Relaxed structures: BaCu2O4

In BaCu2O4, every O atom was replaced by S or Se. Each began in the structure of BaCu2O4, and the atoms and the lattice relaxed within its symmetry.

BaCu2O4 (I41/a), relaxed in PBEsol (GPAW):
{"group": "I4_1/a", "origin": 2, "cell": {"a": 6.252, "c": 9.506}, "sites": [["Ba", "4b", 0, 0.25, 0.625], ["Cu", "8c", 0, 0, 0], ["O", "16f", 0.1461, 0.0024, 0.1693]]}

BaCu2S4 (I41/a), relaxed in PBEsol (GPAW) (doubtful: it relaxed to a cell whose proportions differ from the given one's by over 8%):
{"group": "I4_1/a", "origin": 2, "cell": {"a": 7.773, "c": 10.388}, "sites": [["Ba", "4a", 0, 0.25, 0.125], ["Cu", "8d", 0, 0, 0.5], ["S", "16f", 0.1825, 0.4942, 0.3271]]}

BaCu2Se4 (I41/a), relaxed in PBEsol (GPAW):
{"group": "I4_1/a", "origin": 2, "cell": {"a": 8.116, "c": 11.013}, "sites": [["Ba", "4a", 0, 0.25, 0.125], ["Cu", "8d", 0, 0, 0.5], ["Se", "16f", 0.1817, 0.4898, 0.3247]]}
